Relaxed structures from a DFT study of an O vacancy near the interface of amorphous SiO2 on amorphous InGaZnO4

They can include metastable forms and reference structures, such as a clean host or a free molecule. Learned potentials proposed many of the starting structures, and made any amorphous part.

A reaction's end (Ga20H2In20O149Si35Zn20, charge +2), relaxed in r2SCAN:
246
Lattice="11 0 0 0 11 0 0 0 26.3236" pbc="T T T"
O 4.843 10.259 0.005
O 4.493 2.916 0.087
Si 9.254 9.868 0.059
O 7.556 9.547 0.234
O 9.504 0.383 0.327
O 6.887 1.663 0.309
In 4.655 5.156 0.315
O 1.591 7.554 0.515
Zn 0.352 5.896 0.627
Zn 8.939 2.084 0.67
Ga 6.408 10.967 0.778
O 2.185 10.538 0.928
O 9.344 6.04 0.967
O 2.226 2.82 1.062
O 10.123 9.001 1.15
H 6.514 7.182 1.4
Ga 1.006 8.863 1.909
H 6.498 6.77 2.033
O 8.895 3.207 2.212
In 8.995 7.559 2.165
In 1.932 1.152 2.306
O 0.746 4.886 2.282
O 4.293 5.273 2.368
O 6.069 10.714 2.523
Zn 2.553 4.178 2.672
Ga 10.498 3.649 2.936
O 2.662 8.511 2.887
Zn 4.589 9.43 2.877
O 5.939 2.813 3.091
O 10.893 7.578 3.195
O 0.723 10.332 3.177
O 0.332 2.063 3.319
O 3.492 10.99 3.396
Zn 7.785 2.442 3.56
O 3.053 2.588 3.659
Ga 5.533 4.52 3.651
Zn 3.576 6.958 3.659
O 8.12 8.545 3.721
O 6.983 5.634 3.922
Zn 7.342 10.283 3.996
In 5.015 1.244 4.082
Zn 0.568 5.96 4.125
O 5.068 8.083 4.223
Ga 2.201 9.926 4.238
O 8.522 0.79 4.341
O 2.446 5.664 4.485
O 10.197 4.511 4.592
In 10.63 0.644 4.705
Zn 6.766 7.371 4.94
In 9.889 8.288 4.957
O 5.971 10.77 5.273
Ga 2.571 2.207 5.386
O 4.784 4.58 5.364
O 1.755 0.565 5.464
O 7.239 3.073 5.54
In 8.245 4.927 5.518
O 2.683 8.995 5.718
O 8.587 6.958 5.896
O 10.732 9.862 5.861
O 4.311 1.931 6.009
O 0.236 6.95 6.036
Zn 4.903 9.235 6.023
Ga 3.149 5.021 6.144
O 10.154 1.857 6.379
O 1.857 3.6 6.391
Zn 10.846 3.669 6.387
In 8.002 1.299 6.484
Ga 1.795 7.681 6.65
Ga 5.577 3.48 6.72
O 6.194 7.918 6.93
O 9.449 4.768 7.322
O 2.966 6.436 7.265
O 8.206 10.412 7.296
In 1.989 10.543 7.344
O 6.663 4.889 7.548
Ga 9.997 6.597 7.509
O 4.183 10.135 7.64
O 6.167 1.798 7.661
Zn 10.05 9.863 7.736
Ga 4.532 0.94 7.75
O 4.047 3.995 7.899
Ga 7.514 8.811 7.879
O 2.752 1.346 8.171
O 1.517 8.655 8.222
O 9.234 8.116 8.259
Ga 2.412 3.126 8.439
Zn 5.672 6.567 8.359
Zn 10.398 1.706 8.467
O 8.514 2.225 8.49
O 0.325 0.028 8.551
Ga 7.946 4.023 8.644
O 0.39 6.154 8.735
O 0.566 3.285 8.798
In 2.28 6.958 9.406
O 4.328 7.609 9.423
Ga 6.775 1.486 9.476
O 6.849 9.13 9.578
O 4.999 0.709 9.72
Ga 10.759 4.709 9.676
In 4.75 9.583 9.804
O 6.617 3.327 9.925
Zn 4.83 4.113 9.872
O 8.927 4.962 9.914
Zn 0.886 9.682 10.084
O 3.13 3.059 10.234
O 6.249 6.093 10.389
O 3.436 5.569 10.569
O 2.812 10.131 10.732
O 7.649 0.704 10.871
O 10.259 10.365 10.882
In 3.087 1.146 10.967
In 8.322 9.64 10.97
O 1.357 8.009 11.072
Ga 7.895 5.859 11.224
O 0.505 5.016 11.33
Ga 4.751 6.717 11.312
O 9.739 2.557 11.411
Zn 2.316 4.259 11.518
O 8.921 7.324 11.666
Ga 10.528 0.934 11.86
In 7.724 2.641 11.877
O 1.232 1.641 11.951
O 4.757 8.514 11.967
O 5.667 2.51 12.307
In 0.117 6.936 12.368
Zn 10.544 3.877 12.622
O 7.578 4.652 12.577
In 2.669 8.95 12.713
O 7.572 9.49 12.897
O 3.555 1.107 13.032
O 4.536 5.718 13.037
O 9.88 0.088 13.433
O 2.417 4.171 13.439
O 2.166 6.883 13.354
Si 5.065 1.527 13.491
Ga 5.734 9.193 13.496
O 5.892 0.132 13.608
Zn 8.493 7.888 13.574
O 10.247 5.532 13.682
O 10.388 8.425 13.696
O 1.34 10.21 13.706
Zn 7.863 0.193 13.902
In 5.91 4.209 13.876
Si 3.079 5.629 13.857
In 1.865 2.03 13.997
O 8.175 2.123 14.031
O 10.818 2.706 14.127
Si 10.818 9.924 14.136
O 6.554 7.684 14.31
O 4.031 9.21 14.437
O 5.055 2.514 14.741
Si 9.435 2.588 14.978
Si 9.73 5.493 15.216
O 3.377 5.653 15.441
O 8.598 6.679 15.37
O 9.062 4.063 15.539
O 6.337 5.256 15.519
Si 6.936 6.709 15.562
O 10.409 10.075 15.714
O 2 2.003 15.985
Si 3.996 9.667 16.015
O 9.704 1.6 16.224
O 10.953 5.745 16.225
O 5.362 10.515 16.199
O 7.89 10.797 16.277
O 2.713 10.524 16.452
Si 9.492 0.05 16.614
O 4.368 3.7 16.94
Si 3.543 5.06 16.942
O 6.559 7.409 16.96
O 4.11 8.407 17.002
Si 6.504 0.15 17.118
Si 2.411 0.983 17.136
O 6.272 1.736 17.3
O 2.059 4.814 17.563
Si 0.581 5.457 17.674
Si 4.936 2.508 17.839
Si 5.16 7.459 17.779
O 4.376 6.063 17.907
O 3.747 1.417 17.976
O 1.228 0.843 18.243
O 9.804 10.811 18.167
O 0.708 6.902 18.392
O 10.606 4.508 18.565
O 6.559 10.456 18.576
Si 10.868 0.648 19.073
O 5.649 8.034 19.217
O 5.383 3.162 19.265
O 10.117 2.043 19.429
O 2.723 8.169 19.598
Si 5.945 9.54 19.744
Si 1.381 7.279 19.791
Si 10.419 3.56 19.855
O 4.49 10.051 20.28
O 0.157 10.842 20.438
Si 4.844 3.877 20.585
O 1.792 5.934 20.595
O 0.756 3.51 20.748
O 3.258 3.658 20.708
O 5.062 5.487 20.694
O 0.354 8.187 20.651
Si 3.435 8.959 20.828
O 9.273 4.155 20.877
O 6.923 9.529 21.025
Si 1.955 4.449 21.194
Si 0.67 9.622 21.346
O 2.264 9.715 21.651
O 4.169 7.833 21.756
O 5.58 3.248 21.87
Si 5.026 6.488 21.951
O 6.271 0.74 22.281
O 6.566 6.827 22.292
Si 9.066 3.88 22.454
Si 6.86 10.248 22.478
Si 6.467 2.255 22.741
O 8.016 2.692 22.679
O 2.017 4.638 22.818
O 10.905 9.638 22.76
O 8.949 7.804 22.907
O 8.39 10.392 23.004
O 10.447 3.538 23.198
O 8.45 5.212 23.29
O 4.404 5.725 23.281
Si 7.81 6.741 23.271
Si 9.485 9.274 23.379
O 5.987 9.433 23.555
Si 2.927 5.393 23.881
O 5.973 2.408 24.278
O 2.302 6.786 24.421
Si 10.885 3.652 24.764
O 7.333 6.882 24.857
O 1.223 2.795 25.04
O 9.659 9.216 24.977
O 2.862 9.28 25.128
O 3.122 4.433 25.233
O 10.946 5.218 25.211
In 5.949 8.509 25.303
O 3.101 1.122 25.374
O 9.472 3.236 25.555
Si 2.706 7.75 25.645
In 8.538 5.144 25.66
Si 2.71 2.706 25.83
Si 6.001 2.766 25.825
Si 3.217 10.629 25.996
O 6.569 4.311 26.106
O 4.295 7.255 26.09

A reaction's end (Ga20H2In20O149Si35Zn20, charge +2), relaxed in r2SCAN:
246
Lattice="11 0 0 0 11 0 0 0 26.3236" pbc="T T T"
Si 8.996 9.758 0.108
O 7.685 8.731 0.194
O 4.609 3.943 0.448
O 8.269 0.173 0.492
O 6.542 2.053 0.458
O 1.57 7.528 0.532
Zn 0.486 5.757 0.562
Zn 8.633 2.103 0.686
O 2.252 2.539 0.714
O 9.564 6.166 0.741
Ga 6.361 0.294 0.812
O 2.288 10.522 0.817
In 5.483 5.76 1.036
O 10.07 9.188 1.171
H 6.726 6.884 1.542
Zn 2.909 3.941 2.045
In 8.85 7.55 1.983
Ga 0.96 8.709 1.983
In 1.976 1.048 2.239
O 8.957 3.226 2.178
O 0.974 4.742 2.196
O 6.067 10.641 2.452
O 4.242 5.352 2.71
Zn 4.597 9.363 2.842
Ga 10.624 3.584 2.869
O 2.693 8.45 2.883
O 10.866 7.46 3.07
O 0.772 10.255 3.112
O 0.313 1.925 3.153
O 5.937 2.79 3.168
O 3.532 10.937 3.383
O 3.04 2.558 3.486
Zn 7.819 2.509 3.574
O 8.135 8.506 3.634
Ga 5.494 4.453 3.832
Zn 3.619 6.948 3.788
Zn 7.404 10.259 3.9
O 6.969 5.546 3.965
Zn 0.7 5.875 4.016
In 5.052 1.174 4.104
O 8.53 0.804 4.247
Ga 2.224 9.89 4.224
O 5.117 8.133 4.279
O 10.296 4.477 4.504
In 10.625 0.615 4.657
O 2.368 6.097 4.945
Zn 6.789 7.338 4.91
In 9.897 8.175 4.862
Ga 2.568 2.21 5.251
O 6.116 10.784 5.275
O 1.738 0.558 5.394
O 4.722 4.537 5.486
In 8.325 4.906 5.478
O 7.261 3.077 5.559
O 2.675 8.992 5.724
O 10.649 9.82 5.74
O 8.534 6.944 5.838
O 4.263 1.874 5.96
Zn 4.991 9.245 6.038
O 0.167 6.957 6.082
O 10.115 1.837 6.321
O 1.841 3.558 6.306
Ga 3.131 4.976 6.329
In 7.953 1.23 6.425
Zn 10.856 3.633 6.391
Ga 1.867 7.522 6.531
Ga 5.591 3.467 6.786
O 6.199 7.901 6.976
O 9.454 4.756 7.298
In 2 10.466 7.293
O 3.02 6.406 7.446
O 8.214 10.411 7.355
O 6.133 1.785 7.64
O 6.625 4.872 7.611
Ga 10.036 6.579 7.555
Zn 10.073 9.774 7.638
O 4.22 10.118 7.623
Ga 4.498 0.93 7.748
O 3.99 3.899 7.934
Ga 7.52 8.796 7.902
O 2.722 1.268 8.185
O 1.507 8.586 8.152
O 9.225 8.079 8.268
Zn 10.357 1.629 8.4
Zn 5.661 6.582 8.4
O 8.487 2.199 8.463
Ga 2.379 3.027 8.497
O 0.311 10.969 8.476
Ga 7.943 4.005 8.643
O 0.536 3.224 8.768
O 0.394 6.093 8.773
In 2.276 6.964 9.417
Ga 6.787 1.466 9.46
O 4.336 7.623 9.502
O 6.859 9.125 9.601
O 5.003 0.708 9.72
Ga 10.766 4.645 9.701
In 4.765 9.592 9.819
O 6.607 3.301 9.932
Zn 4.817 4.093 9.904
O 8.933 4.926 9.918
Zn 0.894 9.664 10.03
O 3.109 3.024 10.273
O 6.264 6.097 10.411
O 3.466 5.548 10.588
O 2.816 10.119 10.748
O 7.65 0.703 10.878
O 10.287 10.372 10.868
In 3.105 1.121 11.023
In 8.349 9.643 10.958
O 1.354 8.008 11.076
Ga 7.911 5.854 11.225
O 0.52 4.983 11.346
Ga 4.762 6.727 11.327
O 9.743 2.545 11.418
Zn 2.342 4.27 11.554
O 8.938 7.318 11.664
Ga 10.548 0.927 11.862
In 7.718 2.646 11.867
O 1.245 1.633 11.984
O 4.763 8.522 12.011
O 5.668 2.526 12.342
In 0.119 6.928 12.361
Zn 10.537 3.861 12.629
O 7.587 4.65 12.584
In 2.679 8.944 12.733
O 7.579 9.491 12.88
O 3.572 1.117 13.085
O 4.556 5.741 13.072
O 9.9 0.078 13.435
O 2.173 6.886 13.372
Si 5.085 1.546 13.536
O 2.445 4.187 13.478
Ga 5.746 9.207 13.518
O 5.913 0.147 13.627
Zn 8.499 7.894 13.57
O 10.213 5.525 13.651
O 10.393 8.415 13.704
O 1.353 10.189 13.74
Zn 7.889 0.203 13.84
In 5.933 4.232 13.903
Si 3.101 5.649 13.893
In 1.876 2.059 14.013
O 8.193 2.12 14.038
O 10.831 2.712 14.148
Si 10.826 9.91 14.153
O 6.589 7.727 14.362
O 4.056 9.216 14.481
O 5.09 2.536 14.786
Si 9.446 2.583 14.993
Si 9.734 5.487 15.195
O 8.622 6.679 15.392
O 6.341 5.292 15.55
O 3.403 5.694 15.48
O 9.069 4.061 15.55
Si 6.966 6.735 15.601
O 10.394 10.063 15.727
O 2.058 2.049 15.994
Si 4.031 9.706 16.045
O 0.005 5.738 16.143
O 9.722 1.592 16.237
O 5.369 10.601 16.211
O 7.9 10.806 16.372
O 2.728 10.544 16.47
Si 9.506 0.046 16.648
O 4.359 3.754 17.023
Si 3.566 5.136 16.995
O 6.623 7.432 17.014
Si 2.451 1.015 17.134
O 4.19 8.482 17.076
Si 6.506 0.21 17.154
O 6.303 1.804 17.335
O 2.071 4.97 17.619
Si 0.573 5.57 17.631
Si 5.23 7.511 17.837
Si 4.951 2.542 17.879
O 3.785 1.425 17.985
O 4.431 6.122 17.958
O 1.267 0.909 18.236
O 9.876 10.819 18.199
O 0.606 7.069 18.26
O 10.588 4.635 18.531
O 6.487 10.535 18.626
Si 10.905 0.746 19.055
O 10.103 2.133 19.3
O 5.714 8.082 19.288
O 5.357 3.129 19.35
O 2.662 8.143 19.605
Si 1.198 7.448 19.695
Si 10.364 3.639 19.777
Si 5.901 9.616 19.798
O 4.412 10.017 20.319
O 3.123 4.072 20.393
O 0.249 0.092 20.496
O 0.22 8.469 20.485
Si 4.705 3.893 20.589
O 1.355 6.099 20.559
O 0.658 3.59 20.738
O 9.135 4.159 20.744
O 5.279 5.399 20.826
Si 3.397 8.882 20.847
Si 1.797 4.652 21.078
O 6.836 9.762 21.107
Si 0.671 9.785 21.322
O 2.249 9.655 21.687
O 4.136 7.732 21.764
O 4.957 3.05 21.95
Si 5.062 6.435 22.035
Si 8.858 3.955 22.311
O 6.566 6.92 22.408
O 7.524 3.113 22.587
Si 6.862 10.425 22.581
O 6.127 0.853 22.702
O 1.976 4.837 22.675
O 10.942 9.811 22.759
Si 6.082 2.444 22.915
O 8.975 8.072 22.95
O 8.441 10.682 22.888
O 10.148 3.331 23.057
O 8.637 5.408 23.137
Si 7.935 6.891 23.191
O 4.443 5.626 23.336
Si 9.497 9.575 23.365
O 6.274 9.396 23.671
Si 2.987 5.104 23.882
O 5.676 2.797 24.447
Si 10.635 3.271 24.602
O 2.984 3.715 24.727
O 0.83 2.222 24.815
O 2.471 6.361 24.804
O 7.56 6.915 24.835
O 9.643 9.686 24.972
O 3.122 0.975 25.079
O 3.016 9.107 25.108
O 10.945 4.774 25.197
Si 2.337 2.389 25.419
O 9.253 2.918 25.416
H 7.944 7.624 25.437
In 5.783 8.637 25.412
In 8.78 5.048 25.57
Si 2.8 7.608 25.775
Si 3.267 10.564 25.877
Si 5.856 3.288 25.967
O 6.875 4.568 26.078
O 4.926 10.421 26.237
O 4.384 7.355 26.314

A reaction's end (Ga20H2In20O149Si35Zn20, charge +2), relaxed in r2SCAN:
246
Lattice="11 0 0 0 11 0 0 0 26.3236" pbc="T T T"
Si 9.018 9.869 0.133
O 4.549 3.949 0.448
O 7.688 8.907 0.409
O 8.322 0.297 0.535
O 6.441 1.997 0.457
Zn 0.446 5.781 0.535
O 1.59 7.507 0.53
Zn 8.516 2.257 0.665
O 2.218 2.513 0.709
Ga 6.384 0.211 0.783
O 2.309 10.463 0.849
O 9.511 6.087 0.854
In 5.422 5.789 0.983
O 10.163 9.283 1.132
H 6.627 6.924 1.574
In 8.908 7.677 1.882
Ga 1.032 8.773 1.907
Zn 2.854 3.936 1.966
In 1.992 1.042 2.236
O 0.946 4.734 2.18
O 8.893 3.273 2.254
O 6.077 10.628 2.47
O 4.2 5.322 2.692
Zn 4.603 9.334 2.76
Ga 10.603 3.578 2.873
O 2.749 8.446 2.872
H 7.566 4.978 2.97
O 10.931 7.502 3.039
O 0.816 10.264 3.127
O 0.316 1.927 3.157
O 5.939 2.652 3.168
O 3.543 10.928 3.382
O 3.057 2.603 3.489
Zn 7.827 2.428 3.613
O 8.194 8.534 3.595
Ga 5.325 4.262 3.74
O 7.004 5.247 3.72
Zn 3.627 6.923 3.77
Zn 0.729 5.875 3.925
Zn 7.439 10.255 3.875
In 5.099 1.048 4.134
Ga 2.26 9.863 4.219
O 8.562 0.769 4.309
O 5.147 8.083 4.252
O 10.307 4.482 4.516
In 10.672 0.591 4.66
In 9.928 8.126 4.829
O 2.368 6.089 4.945
Zn 6.824 7.476 4.87
Ga 2.614 2.197 5.243
O 6.16 10.688 5.314
O 1.784 0.547 5.412
O 4.818 4.589 5.459
O 7.292 3.041 5.564
In 8.331 4.85 5.563
O 8.446 6.871 5.633
O 2.723 8.967 5.721
O 10.654 9.784 5.726
O 4.326 1.885 5.949
O 0.158 6.937 6.105
Zn 4.983 9.2 6.063
O 10.171 1.836 6.325
O 1.906 3.549 6.329
Zn 10.911 3.637 6.349
Ga 3.193 4.978 6.315
In 8.018 1.208 6.461
Ga 1.883 7.495 6.505
Ga 5.633 3.442 6.77
O 6.237 7.911 7.008
O 9.529 4.761 7.317
In 2.045 10.447 7.304
O 3.055 6.404 7.434
O 8.273 10.424 7.447
O 6.18 1.762 7.646
O 6.711 4.851 7.564
Ga 10.151 6.539 7.642
Zn 10.131 9.727 7.629
O 4.239 10.109 7.644
Ga 4.54 0.918 7.767
O 4.057 3.905 7.911
Ga 7.545 8.812 7.94
O 1.508 8.556 8.125
O 2.765 1.272 8.174
O 9.24 8.027 8.192
Zn 10.412 1.615 8.393
Zn 5.712 6.593 8.418
O 8.538 2.2 8.474
Ga 2.421 3.036 8.466
O 0.352 10.944 8.474
Ga 7.985 3.997 8.666
O 0.579 3.199 8.789
O 0.472 6.044 8.837
In 2.321 6.981 9.417
Ga 6.826 1.465 9.469
O 4.366 7.636 9.508
O 6.897 9.114 9.646
O 5.037 0.709 9.729
Ga 10.804 4.589 9.751
O 6.64 3.305 9.926
Zn 4.85 4.096 9.914
O 8.972 4.949 9.919
In 4.801 9.598 9.863
Zn 0.913 9.686 10.054
O 3.141 3.037 10.253
O 6.284 6.092 10.398
O 3.497 5.553 10.586
O 2.834 10.135 10.755
O 7.674 0.718 10.9
O 10.302 10.407 10.863
In 3.112 1.141 11.02
In 8.373 9.666 11.01
O 1.372 8.024 11.073
Ga 7.934 5.866 11.227
Ga 4.785 6.731 11.336
O 9.757 2.586 11.418
O 0.549 4.981 11.382
Zn 2.377 4.272 11.555
O 8.947 7.339 11.667
Ga 10.556 0.96 11.864
In 7.73 2.654 11.891
O 1.256 1.663 11.981
O 4.782 8.532 12.015
O 5.672 2.542 12.332
In 0.139 6.94 12.366
O 7.588 4.667 12.582
Zn 10.552 3.882 12.662
In 2.685 8.961 12.746
O 7.595 9.501 12.925
O 3.576 1.132 13.079
O 4.567 5.753 13.074
O 9.898 0.1 13.423
O 2.184 6.896 13.37
Si 5.089 1.56 13.528
O 2.462 4.194 13.48
Ga 5.751 9.218 13.538
O 5.915 0.16 13.616
Zn 8.509 7.892 13.592
O 10.199 5.554 13.652
O 10.405 8.436 13.692
O 1.352 10.218 13.736
Zn 7.886 0.21 13.902
In 5.941 4.246 13.915
Si 3.111 5.659 13.897
In 1.883 2.065 14.023
O 8.194 2.134 14.042
Si 10.823 9.934 14.146
O 10.832 2.719 14.16
O 6.576 7.725 14.367
O 4.048 9.229 14.479
O 5.095 2.549 14.778
Si 9.444 2.598 15.003
Si 9.729 5.505 15.201
O 8.618 6.7 15.399
O 9.061 4.079 15.544
O 3.409 5.703 15.481
O 6.35 5.298 15.564
Si 6.958 6.747 15.617
O 10.371 10.081 15.714
O 2.037 2.051 16.002
Si 4.015 9.716 16.049
O 0.005 5.742 16.139
O 9.708 1.605 16.243
O 5.353 10.614 16.199
O 7.878 10.825 16.358
O 2.708 10.549 16.471
Si 9.487 0.057 16.649
O 4.34 3.757 17.026
Si 3.557 5.146 17.002
O 6.613 7.448 17.023
Si 2.425 1.016 17.147
O 4.18 8.489 17.071
Si 6.481 0.22 17.159
O 6.278 1.812 17.337
O 2.059 4.988 17.616
Si 0.554 5.569 17.636
Si 5.218 7.524 17.848
Si 4.927 2.548 17.892
O 3.761 1.427 17.99
O 4.426 6.131 17.956
O 1.234 0.907 18.24
O 9.847 10.819 18.195
O 0.555 7.065 18.265
O 10.573 4.614 18.514
O 6.452 10.536 18.621
Si 10.87 0.746 19.065
O 10.063 2.132 19.3
O 5.688 8.098 19.297
O 5.333 3.128 19.36
O 2.599 8.159 19.591
Si 1.148 7.444 19.702
Si 10.33 3.64 19.779
Si 5.85 9.637 19.81
O 4.346 10.026 20.291
O 3.08 4.045 20.371
O 0.196 0.081 20.497
O 1.328 6.087 20.548
O 0.163 8.453 20.495
Si 4.664 3.901 20.589
O 0.625 3.579 20.735
O 9.113 4.19 20.736
O 5.208 5.418 20.794
Si 3.334 8.894 20.838
Si 1.767 4.639 21.072
O 6.759 9.813 21.124
Si 0.606 9.773 21.334
O 4.059 7.736 21.746
O 2.187 9.661 21.683
O 4.919 3.084 21.963
Si 5.013 6.457 22.008
Si 8.823 4.01 22.308
O 6.511 6.977 22.315
O 7.498 3.143 22.553
Si 6.8 10.461 22.609
O 6.083 0.902 22.727
O 1.959 4.819 22.666
O 10.868 9.796 22.762
Si 6.062 2.492 22.919
O 8.387 10.712 22.879
O 8.871 8.092 22.99
O 10.112 3.396 23.066
O 8.574 5.455 23.122
Si 7.803 6.921 23.235
O 4.419 5.626 23.312
Si 9.416 9.584 23.371
O 6.194 9.468 23.71
Si 2.978 5.079 23.869
O 5.691 2.892 24.451
Si 10.579 3.373 24.62
O 2.968 3.676 24.706
O 2.465 6.322 24.81
O 7.364 6.882 24.814
O 0.757 2.291 24.852
O 9.57 9.752 24.972
O 3.071 0.936 25.112
O 2.936 9.096 25.087
O 10.902 4.885 25.172
Si 2.291 2.366 25.406
O 9.187 3.076 25.432
In 6.039 8.484 25.426
In 8.672 5.239 25.514
Si 2.81 7.596 25.742
Si 3.287 10.504 25.879
Si 5.821 3.285 26.002
O 6.885 4.512 26.261
O 4.388 7.369 26.274
O 4.934 10.316 26.252

A reaction's end (Ga20H2In20O149Si35Zn20, charge +2), relaxed in r2SCAN:
246
Lattice="11 0 0 0 11 0 0 0 26.3236" pbc="T T T"
O 7.464 9.666 0.171
Si 9.164 9.912 0.184
O 6.696 1.797 0.357
Zn 8.768 2.033 0.507
O 4.688 3.748 0.513
Zn 0.467 5.679 0.599
O 1.581 7.396 0.562
Ga 6.281 0.054 0.726
O 2.246 2.466 0.698
O 9.348 0.338 0.848
O 2.115 10.389 0.787
In 5.503 5.716 0.932
O 9.459 5.738 1.048
O 9.971 8.807 1.08
H 6.802 6.972 1.345
H 8.768 4.18 1.868
Ga 0.957 8.639 1.939
Zn 3.031 3.843 1.979
In 8.847 7.351 2.088
In 1.918 0.963 2.179
O 9.025 3.28 2.176
O 1.084 4.7 2.213
O 6.039 10.702 2.476
O 4.333 5.346 2.649
Zn 4.6 9.338 2.808
Ga 10.795 3.573 2.935
O 2.692 8.402 2.866
O 0.296 1.869 3.139
O 5.987 2.794 3.121
O 10.882 7.389 3.103
O 0.719 10.166 3.115
O 3.495 10.894 3.313
O 3.06 2.496 3.444
Zn 7.81 2.423 3.592
O 8.163 8.498 3.649
Zn 3.658 6.915 3.734
Ga 5.575 4.466 3.789
O 7.08 5.541 3.887
Zn 7.403 10.245 3.871
In 5.031 1.154 4.01
Zn 0.745 5.877 4.072
O 8.557 0.781 4.245
O 5.153 8.108 4.237
Ga 2.218 9.832 4.182
O 10.343 4.451 4.517
In 10.644 0.573 4.668
O 2.438 6.086 4.939
Zn 6.832 7.342 4.901
In 9.938 8.182 4.866
Ga 2.598 2.186 5.223
O 6.111 10.789 5.24
O 1.76 0.538 5.359
O 4.792 4.55 5.442
O 7.303 3.066 5.533
In 8.355 4.895 5.495
O 2.712 8.979 5.699
O 8.578 6.929 5.833
O 10.702 9.8 5.778
O 4.308 1.874 5.906
Zn 5.01 9.243 6.001
O 0.216 6.936 6.07
O 10.137 1.815 6.319
O 1.884 3.55 6.27
Ga 3.193 4.962 6.311
In 7.973 1.211 6.424
Zn 10.897 3.604 6.432
Ga 1.921 7.506 6.521
Ga 5.625 3.448 6.745
O 6.22 7.889 6.949
O 9.491 4.745 7.296
In 2.012 10.45 7.261
O 8.244 10.382 7.321
O 3.068 6.387 7.443
Ga 10.071 6.572 7.542
O 6.157 1.772 7.617
O 6.665 4.857 7.57
O 4.242 10.107 7.6
Ga 4.519 0.919 7.699
Zn 10.098 9.754 7.668
O 4.027 3.884 7.894
Ga 7.538 8.78 7.89
O 2.742 1.268 8.112
O 1.535 8.572 8.126
O 9.243 8.059 8.264
Zn 10.37 1.608 8.406
Zn 5.66 6.582 8.379
O 8.504 2.188 8.455
Ga 2.403 3.019 8.459
O 0.344 10.96 8.479
Ga 7.959 3.995 8.636
O 0.553 3.223 8.726
O 0.421 6.083 8.764
In 2.291 6.966 9.408
Ga 6.784 1.464 9.451
O 4.346 7.63 9.496
O 6.871 9.132 9.582
O 5 0.714 9.693
Ga 10.781 4.636 9.686
In 4.774 9.599 9.803
O 6.614 3.3 9.91
Zn 4.827 4.095 9.888
O 8.947 4.926 9.904
Zn 0.912 9.68 10.04
O 3.114 3.022 10.237
O 6.269 6.094 10.385
O 3.481 5.543 10.571
O 2.827 10.128 10.744
O 10.286 10.384 10.85
O 7.647 0.703 10.868
In 3.119 1.13 11.02
In 8.351 9.644 10.959
O 1.361 8.014 11.064
Ga 7.917 5.857 11.205
O 0.527 4.981 11.332
Ga 4.772 6.731 11.316
O 9.746 2.552 11.401
Zn 2.35 4.267 11.533
O 8.935 7.325 11.652
Ga 10.551 0.935 11.852
In 7.719 2.644 11.858
O 1.251 1.64 11.969
O 4.767 8.525 12.007
O 5.666 2.528 12.321
In 0.124 6.933 12.351
Zn 10.534 3.871 12.619
O 7.588 4.654 12.563
In 2.682 8.949 12.735
O 7.578 9.494 12.878
O 3.574 1.127 13.081
O 4.561 5.745 13.058
O 9.896 0.085 13.418
O 2.177 6.886 13.359
Si 5.088 1.556 13.526
O 2.45 4.188 13.456
Ga 5.741 9.215 13.52
O 5.913 0.155 13.615
O 10.211 5.536 13.64
Zn 8.495 7.894 13.566
O 10.39 8.421 13.687
O 1.346 10.195 13.73
Zn 7.886 0.207 13.844
In 5.944 4.245 13.897
Si 3.106 5.649 13.88
In 1.874 2.068 14.005
O 8.19 2.129 14.021
O 10.827 2.716 14.132
Si 10.817 9.917 14.142
O 6.582 7.738 14.364
O 4.046 9.231 14.479
O 5.101 2.551 14.771
Si 9.442 2.591 14.979
Si 9.733 5.499 15.187
O 8.617 6.69 15.383
O 9.067 4.072 15.532
O 6.343 5.303 15.545
O 3.406 5.684 15.466
Si 6.96 6.748 15.605
O 10.367 10.068 15.711
O 2.063 2.068 15.983
Si 4.015 9.725 16.045
O 0.001 5.753 16.136
O 9.71 1.597 16.219
O 5.349 10.628 16.197
O 7.877 10.817 16.371
O 2.709 10.56 16.471
Si 9.486 0.053 16.639
O 4.362 3.763 17.036
Si 3.562 5.141 16.99
O 6.613 7.444 17.016
Si 2.433 1.035 17.134
O 4.185 8.503 17.075
Si 6.482 0.219 17.16
O 6.287 1.812 17.348
O 2.064 4.974 17.605
Si 0.564 5.568 17.626
Si 5.219 7.528 17.842
Si 4.938 2.549 17.9
O 4.418 6.139 17.945
O 3.763 1.438 17.994
O 1.23 0.951 18.217
O 9.856 10.831 18.186
O 0.585 7.052 18.282
O 10.577 4.617 18.503
O 6.438 10.533 18.624
Si 10.876 0.763 19.05
O 10.056 2.14 19.313
O 5.694 8.091 19.297
O 5.346 3.123 19.375
O 2.617 8.164 19.612
Si 1.169 7.439 19.72
Si 10.339 3.652 19.771
Si 5.874 9.624 19.819
O 3.109 4.061 20.391
O 4.385 10.008 20.357
O 0.227 0.086 20.472
O 0.173 8.45 20.499
Si 4.692 3.906 20.603
O 1.351 6.095 20.593
O 0.644 3.583 20.714
O 9.131 4.232 20.733
O 5.249 5.422 20.81
Si 3.344 8.887 20.872
Si 1.784 4.633 21.084
O 6.832 9.8 21.107
Si 0.608 9.781 21.325
O 2.185 9.657 21.703
O 4.049 7.709 21.771
O 4.952 3.107 21.99
Si 5.018 6.445 22.031
Si 8.837 4.029 22.299
O 6.502 6.976 22.391
O 7.54 3.123 22.538
Si 6.767 10.43 22.602
O 6.092 0.894 22.659
O 1.971 4.756 22.689
O 10.833 9.843 22.732
Si 6.102 2.472 22.909
O 10.156 3.456 23.034
O 8.891 8.081 22.98
O 8.317 10.657 23.047
O 8.546 5.45 23.167
O 4.433 5.594 23.324
Si 7.815 6.938 23.274
Si 9.431 9.563 23.422
O 5.998 9.453 23.615
Si 3.009 5.011 23.879
O 5.782 2.818 24.469
Si 10.617 3.42 24.584
O 3.049 3.609 24.713
O 0.778 2.337 24.828
O 2.481 6.217 24.851
O 7.433 6.968 24.887
O 9.676 9.639 25.012
O 2.984 0.852 25.075
O 2.865 8.985 25.086
O 10.909 4.933 25.169
Si 2.306 2.323 25.397
O 9.216 3.109 25.378
In 5.963 8.531 25.366
In 8.706 5.248 25.502
Si 2.799 7.499 25.773
Si 3.139 10.421 25.859
Si 5.961 3.14 26.032
O 6.964 4.432 26.288
O 4.409 7.301 26.269
O 4.761 10.253 26.28
